Relaxed structures from a DFT study of these cases:
- tricarbonyl(2,3-dimethylbutadiene)ruthenium adsorbed on a full inhibitor layer of 3-hexyne (bound by hexyne → C6H9* + ½ H2; 2.7 per nm²) on bare Cu(111)
- the reaction Ru(dmbd)(CO)3 → Ru(dmbd)(CO)2* + CO* (Ru(dmbd)(CO)3 = tricarbonyl(2,3-dimethylbutadiene)ruthenium) at a full inhibitor layer of 3-hexyne (bound by hexyne → C6H9* + ½ H2; 2.7 per nm²) on bare Cu(111)
- tricarbonyl(2,3-dimethylbutadiene)ruthenium adsorbed on a full inhibitor layer of 3-hexyne (bound by hexyne → C6H9* + ½ H2; 2.7 per nm²), less one molecule per cell, on bare Cu(111)
- the reaction Ru(dmbd)(CO)3 → Ru(dmbd)(CO)2* + CO* (Ru(dmbd)(CO)3 = tricarbonyl(2,3-dimethylbutadiene)ruthenium) at a full inhibitor layer of 3-hexyne (bound by hexyne → C6H9* + ½ H2; 2.7 per nm²), less one molecule per cell, on bare Cu(111)
- the reaction Ru(dmbd)(CO)3 → Ru(CO)3* + dmbd* (Ru(dmbd)(CO)3 = tricarbonyl(2,3-dimethylbutadiene)ruthenium) at a full inhibitor layer of 3-hexyne (bound by hexyne → C6H9* + ½ H2; 2.7 per nm²), less one molecule per cell, on bare Cu(111)

They can include metastable forms and reference structures, such as a clean host or a free molecule. Learned potentials proposed many of the starting structures, and made any amorphous part.

A slab (C27Cu108H37O3Ru), relaxed in r2SCAN+rVV10 with the first 54 atoms held:
176
Lattice="13.0813 0 0 -6.5407 11.3288 0 0 0 27.5" pbc="T T F"
Cu 2.907 0 6
Cu 7.267 0 6
Cu 11.628 0 6
Cu 0.727 1.259 6
Cu 5.087 1.259 6
Cu 9.448 1.259 6
Cu -1.454 2.518 6
Cu 2.907 2.518 6
Cu 7.267 2.518 6
Cu 0.727 3.776 6
Cu 5.087 3.776 6
Cu 9.448 3.776 6
Cu -1.454 5.035 6
Cu 2.907 5.035 6
Cu 7.267 5.035 6
Cu -3.634 6.294 6
Cu 0.727 6.294 6
Cu 5.087 6.294 6
Cu -1.454 7.553 6
Cu 2.907 7.553 6
Cu 7.267 7.553 6
Cu -3.634 8.811 6
Cu 0.727 8.811 6
Cu 5.087 8.811 6
Cu -5.814 10.07 6
Cu -1.453 10.07 6
Cu 2.907 10.07 6
Cu 1.454 0 8.055
Cu 5.814 0 8.055
Cu 10.174 0 8.055
Cu -0.727 1.259 8.055
Cu 3.634 1.259 8.055
Cu 7.994 1.259 8.055
Cu 1.454 2.518 8.055
Cu 5.814 2.518 8.055
Cu 10.174 2.518 8.055
Cu -0.727 3.776 8.055
Cu 3.634 3.776 8.055
Cu 7.994 3.776 8.055
Cu -2.907 5.035 8.055
Cu 1.454 5.035 8.055
Cu 5.814 5.035 8.055
Cu -0.727 6.294 8.055
Cu 3.634 6.294 8.055
Cu 7.994 6.294 8.055
Cu -2.907 7.553 8.055
Cu 1.454 7.553 8.055
Cu 5.814 7.553 8.055
Cu -5.087 8.811 8.055
Cu -0.727 8.811 8.055
Cu 3.634 8.811 8.055
Cu -2.907 10.07 8.055
Cu 1.454 10.07 8.055
Cu 5.814 10.07 8.055
Cu 4.346 5.026 10.041
Cu 2.167 1.21 10.137
Cu 6.527 1.227 10.096
Cu 10.896 1.256 10.073
Cu 0.003 2.507 10.127
Cu 4.353 2.49 10.078
Cu 8.724 2.508 10.066
Cu 2.145 3.753 10.086
Cu 6.538 3.786 10.094
Cu 10.901 3.767 10.075
Cu 8.698 5.046 10.148
Cu -2.195 6.267 10.126
Cu 2.156 6.286 10.083
Cu 6.546 6.284 10.104
Cu -0.005 7.536 10.107
Cu 8.712 7.533 10.089
Cu 4.351 7.579 10.086
Cu -2.168 8.796 10.13
Cu 2.156 8.816 10.099
Cu 6.533 8.785 10.121
Cu -4.336 10.052 10.104
Cu 4.375 10.075 10.113
Cu -2.152 11.302 10.093
Cu 2.146 11.327 10.102
Cu 6.532 11.327 10.098
Cu 0.017 5.03 10.164
Cu 0.001 10.037 10.211
Cu 7.285 2.528 12.048
Cu 2.909 5.023 12.047
Cu 5.021 6.293 12.019
Cu 11.604 0.046 12.15
Cu 9.436 1.254 12.094
Cu 5.067 1.359 12.144
Cu 2.894 2.522 12.077
Cu 11.581 2.515 12.124
Cu 5.048 3.786 12.07
Cu 9.439 3.755 12.089
Cu -1.463 4.983 12.143
Cu -1.456 7.497 12.134
Cu 2.908 7.553 12.069
Cu -3.646 8.752 12.124
Cu -5.774 10.071 12.063
Cu 2.893 10.089 12.091
Cu 0.744 1.208 12.209
Cu 7.191 4.963 12.249
Cu 7.234 7.554 12.177
Cu 5.065 8.85 12.205
Cu -3.536 11.281 12.188
Cu 0.734 11.318 12.243
Cu 0.741 3.766 12.261
Cu -3.587 6.282 12.254
Cu 0.727 6.283 12.251
Cu 0.749 8.722 12.283
Cu -1.474 9.96 12.279
C 4.467 0.115 13.714
C 5.813 0.149 13.75
C 8.483 7.033 13.818
C 7.363 6.299 13.852
C 0.976 7.391 13.986
C 5.26 8.716 14.01
C 0.405 0.637 14.217
H 5.415 5.543 14.183
C 7.055 0.375 14.322
H 2.927 6.518 14.327
H 7.332 1.423 14.439
Ru -0.149 2.458 14.365
C 1.412 3.556 14.351
C 6.482 5.397 14.368
H 9.299 3.188 14.576
H 2.822 8.245 14.591
H 2.788 1.004 14.685
H -1.997 4.758 14.7
C -0.113 7.444 14.718
O -5.886 10.917 14.694
C 2.297 7.3 14.768
H -3.189 8.25 14.845
H -4.817 8.892 14.83
H 9.618 1.481 14.878
O 2.313 4.101 14.86
C -4.238 7.971 14.95
C 3.656 0.407 14.972
H 0.967 9.708 14.987
H 2.343 10.808 15.021
O 5.369 8.603 15.146
H 6.529 3.417 15.228
C 1.267 10.733 15.188
C 9.71 2.48 15.3
C -1.391 4.088 15.305
H -3.291 10.788 15.339
C 6.814 4.441 15.478
C 11.125 2.825 15.63
C -1.038 7.567 15.645
H 4.77 2.108 15.698
H 7.877 4.465 15.705
H -1.217 9.715 15.697
H 10.927 0.031 15.796
H -0.698 4.583 15.973
H -1.565 6.68 15.985
C 4.406 1.148 16.069
H 9.096 2.522 16.209
H 1.078 10.95 16.248
C 11.976 1.867 16.264
C 2.187 7.067 16.267
C 8.562 7.378 16.327
H 5.26 0.581 16.446
H 6.261 4.723 16.381
H 7.512 7.098 16.419
C -1.323 8.86 16.361
C 0.238 2.278 16.514
H 1.648 6.143 16.483
H 9.169 6.485 16.506
C 11.485 0.492 16.612
H 3.187 6.991 16.7
H 0.934 1.51 16.835
H 1.662 7.888 16.76
H -2.327 8.872 16.78
H 3.735 1.349 16.907
H 0.458 3.269 16.894
H 5.773 11.163 16.864
H -4.303 8.102 17.115
H -0.623 8.996 17.193
H 10.819 0.551 17.48

A slab (C27Cu108H37O3Ru), relaxed in r2SCAN+rVV10 with the first 54 atoms held:
176
Lattice="13.0813 0 0 -6.5407 11.3288 0 0 0 27.5" pbc="T T F"
Cu 2.907 0 6
Cu 7.267 0 6
Cu 11.628 0 6
Cu 0.727 1.259 6
Cu 5.087 1.259 6
Cu 9.448 1.259 6
Cu -1.454 2.518 6
Cu 2.907 2.518 6
Cu 7.267 2.518 6
Cu 0.727 3.776 6
Cu 5.087 3.776 6
Cu 9.448 3.776 6
Cu -1.454 5.035 6
Cu 2.907 5.035 6
Cu 7.267 5.035 6
Cu -3.634 6.294 6
Cu 0.727 6.294 6
Cu 5.087 6.294 6
Cu -1.454 7.553 6
Cu 2.907 7.553 6
Cu 7.267 7.553 6
Cu -3.634 8.811 6
Cu 0.727 8.811 6
Cu 5.087 8.811 6
Cu -5.814 10.07 6
Cu -1.453 10.07 6
Cu 2.907 10.07 6
Cu 1.454 0 8.055
Cu 5.814 0 8.055
Cu 10.174 0 8.055
Cu -0.727 1.259 8.055
Cu 3.634 1.259 8.055
Cu 7.994 1.259 8.055
Cu 1.454 2.518 8.055
Cu 5.814 2.518 8.055
Cu 10.174 2.518 8.055
Cu -0.727 3.776 8.055
Cu 3.634 3.776 8.055
Cu 7.994 3.776 8.055
Cu -2.907 5.035 8.055
Cu 1.454 5.035 8.055
Cu 5.814 5.035 8.055
Cu -0.727 6.294 8.055
Cu 3.634 6.294 8.055
Cu 7.994 6.294 8.055
Cu -2.907 7.553 8.055
Cu 1.454 7.553 8.055
Cu 5.814 7.553 8.055
Cu -5.087 8.811 8.055
Cu -0.727 8.811 8.055
Cu 3.634 8.811 8.055
Cu -2.907 10.07 8.055
Cu 1.454 10.07 8.055
Cu 5.814 10.07 8.055
Cu 2.166 1.236 10.083
Cu 10.903 1.238 10.055
Cu 6.518 1.259 10.128
Cu -0.007 2.516 10.111
Cu 4.369 2.493 10.095
Cu 8.724 2.507 10.082
Cu 2.174 3.726 10.116
Cu 6.522 3.804 10.07
Cu 10.887 3.777 10.146
Cu -0.007 5.02 10.135
Cu 4.317 5.035 10.128
Cu 8.704 4.998 10.148
Cu -2.171 6.263 10.114
Cu 2.164 6.283 10.07
Cu 6.52 6.281 10.106
Cu -0.001 7.538 10.101
Cu 4.359 7.532 10.126
Cu 8.72 7.524 10.076
Cu -2.168 8.828 10.09
Cu 2.161 8.822 10.085
Cu 6.529 8.766 10.107
Cu 4.356 10.032 10.126
Cu -4.358 10.067 10.102
Cu -0.028 10.097 10.129
Cu 2.169 11.323 10.074
Cu 6.521 11.296 10.066
Cu 4.356 0.001 10.155
Cu 7.23 2.636 12.05
Cu 0.673 1.183 12.091
Cu 9.525 1.224 12.07
Cu 2.947 2.422 12.147
Cu 11.616 2.447 12.114
Cu 5.043 3.789 12.092
Cu -3.586 6.251 12.122
Cu -1.458 7.577 12.09
Cu 2.864 7.581 12.077
Cu -3.626 8.778 12.072
Cu 0.712 8.852 12.111
Cu 7.25 10.04 12.084
Cu 2.886 10.073 12.132
Cu 5.093 11.285 12.12
Cu 7.316 0.037 12.176
Cu 0.737 3.62 12.213
Cu 2.795 5.008 12.158
Cu 7.213 5.09 12.224
Cu 4.951 6.231 12.229
Cu 0.726 6.398 12.161
Cu 7.383 7.539 12.156
Cu 5.077 8.808 12.239
Cu -3.749 11.276 12.189
Cu 5.21 1.321 12.32
Cu 9.404 3.713 12.271
Cu -1.461 4.993 12.258
Cu -1.468 10.076 12.267
C 3.547 1.194 13.686
C 0.065 4.785 13.732
C 1.372 5.138 13.651
C 6.564 6.408 13.663
C 5.649 7.426 13.692
C 4.355 0.117 13.78
Ru 8.182 1.668 14.137
C -1.143 4.806 14.394
C 5.277 8.56 14.392
C -1.731 10.302 14.4
H 2.142 2.504 14.628
H -1.642 3.857 14.558
H 2.418 7.46 14.622
H 4.227 8.736 14.605
H 3.258 5.07 14.7
H -0.675 10.253 14.66
C 8.797 0.001 14.754
H 7.848 5.108 14.794
H 7.285 9.178 14.821
C 3.031 1.933 14.914
C 2.213 5.319 14.908
H -1.065 6.87 14.95
H -2.472 8.326 14.864
H -3.7 9.588 14.852
C 7.046 5.82 14.98
H -0.148 1.945 15.089
C -2.666 9.366 15.115
H 3.787 2.669 15.202
C 9.062 2.926 15.209
H 5.482 4.352 15.169
H -2.648 6.101 15.215
C 6.274 9.336 15.202
H 6.066 10.406 15.191
H 11.427 0.901 15.32
C 6.694 1.724 15.269
C -1.567 5.953 15.259
O 2.561 10.351 15.297
C 2.13 6.757 15.412
H 7.479 6.644 15.564
H 1.866 4.632 15.686
H 1.116 7.015 15.719
H 1.94 0.296 15.825
C 12.154 1.579 15.751
C 5.933 5.146 15.77
O 9.498 3.652 16
H 5.153 5.862 16.037
C 2.707 1.025 16.093
O 5.886 1.72 16.096
H 6.248 9.007 16.249
H -2.552 9.479 16.199
H -1.307 5.75 16.305
H 2.798 6.907 16.263
H 3.598 0.498 16.432
H 6.323 4.696 16.684
H 0.645 3.324 16.815
H 2.327 1.616 16.927
C -1.017 1.987 17.022
H 4.523 10.823 17.175
C -0.091 3.035 17.565
C 10.625 0.192 17.876
C 11.025 1.466 17.936
H -0.647 3.93 17.859
H 0.435 2.686 18.459
H 10.07 3.316 18.481
H 3.303 11.147 18.527
C 10.461 2.414 18.956
H 9.656 1.94 19.518
H 11.229 2.731 19.667

A slab (C27Cu108H37O3Ru), relaxed in r2SCAN+rVV10 with the first 54 atoms held:
176
Lattice="13.0813 0 0 -6.5407 11.3288 0 0 0 27.5" pbc="T T F"
Cu 2.907 0 6
Cu 7.267 0 6
Cu 11.628 0 6
Cu 0.727 1.259 6
Cu 5.087 1.259 6
Cu 9.448 1.259 6
Cu -1.454 2.518 6
Cu 2.907 2.518 6
Cu 7.267 2.518 6
Cu 0.727 3.776 6
Cu 5.087 3.776 6
Cu 9.448 3.776 6
Cu -1.454 5.035 6
Cu 2.907 5.035 6
Cu 7.267 5.035 6
Cu -3.634 6.294 6
Cu 0.727 6.294 6
Cu 5.087 6.294 6
Cu -1.454 7.553 6
Cu 2.907 7.553 6
Cu 7.267 7.553 6
Cu -3.634 8.811 6
Cu 0.727 8.811 6
Cu 5.087 8.811 6
Cu -5.814 10.07 6
Cu -1.453 10.07 6
Cu 2.907 10.07 6
Cu 1.454 0 8.055
Cu 5.814 0 8.055
Cu 10.174 0 8.055
Cu -0.727 1.259 8.055
Cu 3.634 1.259 8.055
Cu 7.994 1.259 8.055
Cu 1.454 2.518 8.055
Cu 5.814 2.518 8.055
Cu 10.174 2.518 8.055
Cu -0.727 3.776 8.055
Cu 3.634 3.776 8.055
Cu 7.994 3.776 8.055
Cu -2.907 5.035 8.055
Cu 1.454 5.035 8.055
Cu 5.814 5.035 8.055
Cu -0.727 6.294 8.055
Cu 3.634 6.294 8.055
Cu 7.994 6.294 8.055
Cu -2.907 7.553 8.055
Cu 1.454 7.553 8.055
Cu 5.814 7.553 8.055
Cu -5.087 8.811 8.055
Cu -0.727 8.811 8.055
Cu 3.634 8.811 8.055
Cu -2.907 10.07 8.055
Cu 1.454 10.07 8.055
Cu 5.814 10.07 8.055
Cu 10.91 1.241 10.047
Cu 2.166 1.236 10.08
Cu 6.52 1.259 10.128
Cu -0.006 2.522 10.118
Cu 4.369 2.493 10.087
Cu 8.726 2.508 10.084
Cu 2.174 3.728 10.115
Cu 6.525 3.801 10.072
Cu -0.005 5.023 10.139
Cu 4.32 5.039 10.119
Cu -2.169 6.262 10.117
Cu 2.162 6.286 10.067
Cu 6.524 6.283 10.112
Cu -0.002 7.54 10.106
Cu 4.357 7.532 10.116
Cu 8.712 7.521 10.091
Cu -2.171 8.826 10.094
Cu 2.159 8.827 10.082
Cu 6.528 8.76 10.114
Cu 4.356 10.035 10.126
Cu -4.355 10.065 10.1
Cu -0.029 10.099 10.135
Cu 2.169 11.323 10.074
Cu 6.525 11.296 10.065
Cu 4.358 -0.001 10.154
Cu 10.888 3.778 10.153
Cu 8.705 4.998 10.15
Cu 9.541 1.215 12.05
Cu 0.673 1.187 12.092
Cu 2.947 2.425 12.139
Cu 11.62 2.45 12.127
Cu 7.226 2.628 12.06
Cu 5.04 3.785 12.075
Cu 2.812 5.017 12.147
Cu -3.586 6.248 12.122
Cu -1.457 7.576 12.095
Cu 2.861 7.587 12.063
Cu -3.633 8.772 12.078
Cu 0.712 8.859 12.118
Cu 7.253 10.034 12.078
Cu 2.887 10.072 12.139
Cu 5.099 11.288 12.112
Cu 7.323 0.047 12.188
Cu 0.748 3.629 12.225
Cu 7.222 5.087 12.224
Cu 4.976 6.233 12.205
Cu 0.733 6.402 12.168
Cu 7.361 7.533 12.203
Cu 5.07 8.798 12.222
Cu -3.752 11.276 12.181
Cu 5.198 1.314 12.3
Cu 9.405 3.713 12.284
Cu -1.447 4.99 12.263
Cu -1.471 10.074 12.274
C 3.54 1.199 13.678
C 1.412 5.154 13.658
C 6.471 6.349 13.718
C 4.347 0.125 13.78
C 0.113 4.801 13.772
C 5.706 7.457 13.756
Ru 8.28 1.708 14.129
C 5.168 8.58 14.348
C -1.112 4.813 14.396
C -1.741 10.313 14.407
H 2.075 2.445 14.609
H -1.593 3.856 14.572
H 3.358 5.326 14.584
H 4.102 8.583 14.561
H -0.685 10.27 14.672
H 2.059 7.524 14.813
H -3.706 9.541 14.795
H 7.053 9.502 14.823
C 8.967 0.108 14.851
C 3.001 1.936 14.899
H 6.573 4.569 14.891
C 2.302 5.364 14.879
H -1.052 6.882 14.929
H 5.675 10.611 14.862
C 6.857 5.62 14.998
H 7.95 5.61 15.041
H -2.427 8.34 14.954
H -2.662 6.138 15.075
C -2.678 9.383 15.126
C 5.997 9.593 15.086
C 6.738 1.822 15.181
H 3.717 2.723 15.152
C 9.086 3.044 15.166
C -1.591 5.977 15.212
H -0.263 1.832 15.436
O 2.791 10.509 15.444
C 2.007 6.708 15.542
H 2.146 4.555 15.596
H 2.018 0.267 15.872
O 9.466 3.808 15.949
O 5.886 1.905 15.959
H 1.007 6.717 15.977
H 11.33 0.937 16.058
C 2.745 1.047 16.108
C 12.097 1.678 16.234
H 5.888 9.447 16.168
H -2.631 9.567 16.206
H -1.427 5.784 16.278
H 5.195 6.239 16.254
C 6.286 6.196 16.285
H 2.728 6.908 16.337
H 3.667 0.581 16.451
H 6.657 7.205 16.47
H 0.751 3.497 16.663
H 2.339 1.64 16.929
H 6.578 5.568 17.129
H 9.473 1.385 17.39
C -0.933 2.391 17.368
C 0.135 3.428 17.558
H -0.295 4.413 17.754
H 10.534 0.165 18.068
C 10.102 1.152 18.253
C 11.167 2.191 18.445
H 0.781 3.19 18.408
H 9.464 1.089 19.133
C 11.214 2.912 19.574
H -1.117 3.671 19.748
H 10.487 2.756 20.361

A slab (C18Cu108H27), relaxed in r2SCAN+rVV10 with the first 54 atoms held:
153
Lattice="13.0813 0 0 -6.5407 11.3288 0 0 0 25" pbc="T T F"
Cu 2.907 0 6
Cu 7.267 0 6
Cu 11.628 0 6
Cu 0.727 1.259 6
Cu 5.087 1.259 6
Cu 9.448 1.259 6
Cu -1.454 2.518 6
Cu 2.907 2.518 6
Cu 7.267 2.518 6
Cu 0.727 3.776 6
Cu 5.087 3.776 6
Cu 9.448 3.776 6
Cu -1.454 5.035 6
Cu 2.907 5.035 6
Cu 7.267 5.035 6
Cu -3.634 6.294 6
Cu 0.727 6.294 6
Cu 5.087 6.294 6
Cu -1.454 7.553 6
Cu 2.907 7.553 6
Cu 7.267 7.553 6
Cu -3.634 8.811 6
Cu 0.727 8.811 6
Cu 5.087 8.811 6
Cu -5.814 10.07 6
Cu -1.453 10.07 6
Cu 2.907 10.07 6
Cu 1.454 0 8.056
Cu 5.814 0 8.056
Cu 10.174 0 8.056
Cu -0.727 1.259 8.056
Cu 3.634 1.259 8.056
Cu 7.994 1.259 8.056
Cu 1.454 2.518 8.056
Cu 5.814 2.518 8.056
Cu 10.174 2.518 8.056
Cu -0.727 3.776 8.056
Cu 3.634 3.776 8.056
Cu 7.994 3.776 8.056
Cu -2.907 5.035 8.056
Cu 1.454 5.035 8.056
Cu 5.814 5.035 8.056
Cu -0.727 6.294 8.056
Cu 3.634 6.294 8.056
Cu 7.994 6.294 8.056
Cu -2.907 7.553 8.056
Cu 1.454 7.553 8.056
Cu 5.814 7.553 8.056
Cu -5.087 8.811 8.056
Cu -0.727 8.811 8.056
Cu 3.634 8.811 8.056
Cu -2.907 10.07 8.056
Cu 1.454 10.07 8.056
Cu 5.814 10.07 8.056
Cu 2.165 1.24 10.086
Cu 10.887 1.24 10.076
Cu 6.524 1.265 10.11
Cu 0 2.516 10.11
Cu 4.36 2.499 10.086
Cu 8.731 2.51 10.079
Cu 2.173 3.729 10.126
Cu -2.172 3.782 10.105
Cu 6.539 3.787 10.106
Cu -0.003 5.024 10.138
Cu 4.317 5.035 10.135
Cu 8.7 5.027 10.11
Cu -2.166 6.272 10.11
Cu 2.166 6.282 10.073
Cu 6.514 6.286 10.104
Cu 0.003 7.542 10.107
Cu 4.36 7.532 10.131
Cu 8.711 7.536 10.081
Cu -2.174 8.83 10.094
Cu 2.167 8.816 10.078
Cu 6.524 8.767 10.115
Cu 4.364 10.027 10.125
Cu -4.36 10.074 10.104
Cu -0.032 10.085 10.112
Cu -2.191 11.325 10.148
Cu 2.177 11.323 10.079
Cu 6.517 11.301 10.071
Cu 7.315 0.031 12.108
Cu 0.657 1.184 12.103
Cu 9.446 1.261 12.137
Cu 11.59 2.451 12.093
Cu 7.313 2.566 12.113
Cu 5.069 3.772 12.089
Cu 9.43 3.776 12.113
Cu -3.59 6.28 12.109
Cu -1.459 7.59 12.095
Cu 2.865 7.579 12.078
Cu -3.634 8.793 12.085
Cu 0.724 8.855 12.115
Cu 7.241 10.046 12.082
Cu 2.884 10.08 12.127
Cu 5.053 11.302 12.13
Cu 5.211 1.323 12.222
Cu 2.939 2.423 12.166
Cu 0.726 3.617 12.223
Cu -1.469 5.004 12.237
Cu 2.786 5.004 12.18
Cu 7.23 5.078 12.199
Cu 4.96 6.215 12.234
Cu 0.728 6.397 12.165
Cu 7.373 7.54 12.177
Cu -3.756 11.289 12.195
Cu 5.071 8.802 12.252
Cu -1.461 10.069 12.275
C 4.514 0.153 13.712
C 3.624 1.186 13.665
C -0.012 4.742 13.741
C 1.291 5.124 13.665
C 6.551 6.365 13.676
C 5.67 7.402 13.729
C -1.231 4.773 14.382
C 5.237 8.538 14.389
C -1.577 10.399 14.44
H -1.763 3.834 14.515
H 4.175 8.641 14.595
H -0.509 10.3 14.621
H 1.074 1.7 14.689
H 3.169 5.123 14.727
H 2.215 7.457 14.72
H 3.234 2.942 14.841
H 7.837 5.019 14.765
H 7.187 9.352 14.787
C 2.11 5.305 14.935
H -1.201 6.855 14.867
H -3.509 9.568 14.872
C 3.221 1.859 14.969
H 5.494 4.149 14.978
C 7 5.694 14.97
C -1.682 5.939 15.216
H -2.764 6.076 15.151
C 6.169 9.412 15.182
H 5.855 10.457 15.151
C -2.509 9.605 15.311
C 1.832 1.427 15.431
H -2.161 8.584 15.45
C 1.957 6.72 15.488
H 1.78 0.346 15.573
H 7.376 6.481 15.636
H 3.965 1.618 15.737
H 1.789 4.572 15.685
C 5.879 4.921 15.652
H 0.93 6.917 15.797
H 5.055 5.586 15.918
H 6.19 9.096 16.233
H -1.42 5.789 16.271
H 2.613 6.869 16.349
H -2.589 10.069 16.302
H 1.576 1.913 16.376
H 6.238 4.434 16.56
